Relaxed point defects in Mg2CdZnS4 (Pmn21)

Each is one defect in a periodic cell, named by the atoms that it adds and removes. Nearby atoms may have rearranged, and its site needn't be the most stable one. Unless it was free, the lattice is the bulk crystal's, which may come from another functional.

P in place of one S atom (Cd6Mg12PS23Zn6, charge +1), relaxed in r2SCAN:
48
Lattice="0 6.9065 -6.4937 8.026 0 -6.4937 -8.026 -6.9065 -6.4937" pbc="T T T"
S -0.003 -1.028 -16.972
Zn 0.04 1.224 -16.351
P 0.028 1.738 -14.068
S 0.004 -5.65 -13.94
S 2.027 -2.194 -13.8
S -1.992 -2.078 -13.778
S 5.995 4.575 -13.764
S -4.022 1.075 -13.728
S 4.163 1.015 -13.646
Mg -1.907 -4.424 -13.065
Zn -3.997 -1.139 -13.001
Cd 0.092 -0.788 -12.954
Mg -2.13 2.342 -12.901
Mg 2.189 1.85 -12.664
S 1.963 -4.691 -10.722
S -1.873 -4.555 -10.652
S -4.019 -1.242 -10.672
S 4.028 5.666 -10.617
S 3.92 -1.316 -10.525
S -1.874 2.295 -10.465
S 6.144 2.324 -10.494
S -0.014 -1.033 -10.406
S 1.939 2.252 -10.344
Cd -3.945 -5.712 -9.764
Mg 1.857 -2.478 -9.822
Mg -2.033 -2.29 -9.765
Mg -6.035 -2.241 -9.762
Mg 1.989 4.616 -9.755
Cd -4.016 1.101 -9.721
Cd 4.095 1.066 -9.682
Mg 6.069 4.651 -9.713
Zn -0.01 1.16 -9.61
S 1.19 -3.277 -7.458
S -2.347 -2.328 -7.32
S 0.078 1.117 -7.284
S 2.185 4.569 -7.323
S 4.123 1.137 -7.144
Mg -6.009 -4.562 -6.646
Cd -0.243 -1.266 -6.462
Mg 2.056 2.279 -6.451
Cd 0.138 5.818 -6.519
Zn -4.104 -1.195 -6.399
Mg -1.907 2.261 -6.428
Zn 4.619 -0.876 -6.26
S 1.922 2.328 -4.023
S -0.014 -1.081 -3.945
Zn 0.03 1.177 -3.278
Mg -2.016 -2.296 -3.23

P in place of one S atom (Cd6Mg12PS23Zn6, charge +3), loosely relaxed in r2SCAN:
48
Lattice="0 6.9065 -6.4937 8.026 0 -6.4937 -8.026 -6.9065 -6.4937" pbc="T T T"
S -0.003 -1.037 -16.721
Zn -0.055 1.238 -16.321
S -0.016 -5.679 -13.826
S -2.184 -2.399 -13.771
Cd 0.023 -1.272 -13.781
S 5.957 4.584 -13.753
S -4.139 1.024 -13.697
S 4.005 1.052 -13.674
S -0.115 1.215 -13.389
Zn -4.031 -1.182 -13.012
Mg -2.021 -4.686 -12.913
Mg 2.067 2.205 -12.844
Zn -0.599 1.132 -11.057
S -4.046 -1.164 -10.672
S 4.077 -1.207 -10.654
S 6.318 2.265 -10.691
S -2.321 2.468 -10.666
S 3.971 5.466 -10.588
S -2.014 -4.69 -10.445
S 1.729 -4.383 -10.434
S 2.068 2.089 -10.282
Mg -5.984 -2.363 -9.807
Cd -4.134 -5.988 -9.729
Cd -4.264 1.154 -9.691
Mg 6.001 4.493 -9.748
Mg -2.427 -2.506 -9.627
Cd 4.408 1.064 -9.641
Mg 1.966 4.559 -9.566
Mg 2.2 -2.134 -9.51
P 0.894 0.441 -9.49
S 0.159 1.117 -7.593
S -5.788 -2.364 -7.332
S -2.034 -2.18 -7.324
S 2.084 4.547 -7.16
S 2.142 -2.415 -7.134
S 4.074 0.944 -7.14
Mg -2.296 -4.476 -6.611
Mg -1.996 2.259 -6.64
Zn -3.971 -1.151 -6.479
Mg 2.134 2.222 -6.473
Mg -6.072 -4.621 -6.413
Zn 4.057 -1.273 -6.408
Cd 0 5.781 -6.402
Cd 0.105 -1.182 -6.345
S 1.92 2.243 -4.063
S 0.047 -1.103 -3.855
Mg -1.98 -2.239 -3.194
Zn 0.073 1.143 -3.176

P in place of one S atom (Cd6Mg12PS23Zn6, atomic moments summing to 0.5 μB), relaxed in r2SCAN:
48
Lattice="0 6.9065 -6.4937 8.026 0 -6.4937 -8.026 -6.9065 -6.4937" pbc="T T T"
S 0.015 -1.08 -16.939
Zn -0.018 1.147 -16.232
S -0.002 -5.634 -13.892
S -0.002 1.268 -13.906
S -2.098 -2.28 -13.803
S 2.141 -2.311 -13.834
S 5.883 4.639 -13.785
S -4.002 1.059 -13.664
S 3.998 1.071 -13.655
Mg -2.016 -4.588 -13.004
Zn -3.984 -1.182 -12.974
Cd 0.055 -1.122 -12.962
Mg 1.992 2.299 -12.968
Mg -2.006 2.272 -12.95
S -1.912 -4.658 -10.555
S 1.895 -4.667 -10.56
S -3.93 -1.272 -10.624
S 3.926 -1.246 -10.61
S 4.008 5.648 -10.639
P -0.072 -0.967 -10.455
S -1.921 2.343 -10.508
S 6.1 2.305 -10.541
S 1.882 2.36 -10.527
Mg -5.995 -2.287 -9.777
Cd -4.03 -5.805 -9.724
Mg 1.994 -2.414 -9.698
Cd -3.999 1.1 -9.716
Cd 3.969 1.148 -9.733
Zn -0.007 1.215 -9.712
Mg 6.031 4.617 -9.748
Mg 1.98 4.655 -9.727
Mg -1.998 -2.419 -9.622
S -0.006 1.311 -7.355
S 2.092 -2.288 -7.277
S 2.125 4.632 -7.281
S -2.136 -2.305 -7.2
S 4.006 1.087 -7.181
Mg -6.003 -4.608 -6.518
Zn -4.047 -1.171 -6.462
Cd -0.016 -1.069 -6.49
Zn 3.996 -1.148 -6.483
Mg -2.036 2.325 -6.49
Mg 2.019 2.322 -6.484
Cd -0.007 5.804 -6.505
S 1.9 2.301 -4.042
S -0.024 -1.032 -3.925
Mg -2.035 -2.248 -3.245
Zn -0.02 1.207 -3.248

P in place of one S atom (Cd6Mg12PS23Zn6, charge +2, atomic moments summing to 0.5 μB), relaxed in r2SCAN:
48
Lattice="0 6.9065 -6.4937 8.026 0 -6.4937 -8.026 -6.9065 -6.4937" pbc="T T T"
S -0.009 -1.011 -16.927
Zn 0.14 1.237 -16.422
P 0.094 2.002 -14.181
S 0.013 -5.637 -13.91
S -2.166 -2.261 -13.821
S 2.065 -2.197 -13.819
S 5.958 4.582 -13.763
S -3.922 1.045 -13.729
S 4.137 1.049 -13.685
Mg -1.97 -4.561 -13.021
Zn -4.051 -1.148 -12.967
Cd -0.07 -1.472 -12.842
Mg -2.104 2.371 -12.839
Mg 2.342 2.161 -12.674
S 2.017 -4.638 -10.786
S -4.018 -1.238 -10.654
S -1.838 -4.553 -10.586
S 3.96 -1.252 -10.553
S 4.008 5.643 -10.612
S 6.166 2.313 -10.537
S -0.036 -1.032 -10.403
S -1.859 2.323 -10.443
S 1.949 2.299 -10.371
Mg 1.926 -2.406 -9.921
Cd -3.933 -5.748 -9.767
Mg -6.041 -2.247 -9.788
Cd -4 1.116 -9.758
Mg 6.057 4.621 -9.755
Mg -2.055 -2.28 -9.713
Cd 4.108 1.12 -9.678
Zn 0.012 1.193 -9.668
Mg 1.974 4.645 -9.69
S 1.202 -3.09 -7.564
S -2.33 -2.309 -7.28
S 0.089 1.153 -7.34
S 2.129 4.581 -7.268
S 4.057 1.092 -7.142
Mg -5.933 -4.601 -6.717
Mg -1.895 2.267 -6.472
Cd 0.079 5.826 -6.49
Zn -4.098 -1.14 -6.397
Cd -0.28 -1.147 -6.412
Mg 2.039 2.286 -6.413
Zn 4.544 -0.911 -6.266
S 1.935 2.314 -3.985
S -0.007 -1.058 -3.924
Mg -2.007 -2.261 -3.222
Zn 0.023 1.187 -3.246

P in place of one S atom (Cd6Mg12PS23Zn6, charge -1), loosely relaxed in r2SCAN:
48
Lattice="0 6.9065 -6.4937 8.026 0 -6.4937 -8.026 -6.9065 -6.4937" pbc="T T T"
S -0.013 -1.089 -16.926
Zn 0.08 1.199 -16.236
S 0.001 -5.648 -13.919
S -2.096 -2.311 -13.779
S 2.145 -2.288 -13.839
S -0.023 1.219 -13.849
S 5.923 4.621 -13.791
S -4.003 1.044 -13.705
S 4.048 1.048 -13.67
Mg 2.022 2.276 -13.06
Mg -1.994 -4.617 -12.968
Zn -3.991 -1.181 -12.969
Cd 0.043 -1.146 -12.954
Mg -2.02 2.27 -12.963
S -3.963 -1.277 -10.64
S 4.031 -1.225 -10.629
S 1.902 2.307 -10.575
S 6.127 2.313 -10.562
S 4.022 5.645 -10.631
S -1.914 -4.635 -10.534
P 1.873 -4.575 -10.548
S -1.894 2.306 -10.524
S 0.012 -1.032 -10.4
Mg -6.008 -2.268 -9.782
Cd 4.01 1.142 -9.757
Cd -4.136 1.177 -9.789
Zn -0.007 1.204 -9.752
Mg 1.996 4.609 -9.764
Cd -4.023 -5.777 -9.748
Mg -1.964 -2.322 -9.743
Mg 2.013 -2.294 -9.722
Mg 6.038 4.609 -9.729
S 0.018 1.269 -7.394
S -2.105 -2.32 -7.287
S 2.125 -2.275 -7.256
S 2.126 4.61 -7.311
S 4.027 1.069 -7.188
Mg -5.997 -4.604 -6.486
Zn -4 -1.182 -6.483
Zn 4.027 -1.177 -6.478
Cd -0.005 -1.114 -6.499
Mg -2.011 2.3 -6.516
Mg 2.031 2.304 -6.502
Cd 0.019 5.811 -6.48
S 1.885 2.305 -4.064
S -0.001 -1.057 -3.939
Mg -2.004 -2.299 -3.254
Zn -0.015 1.185 -3.257
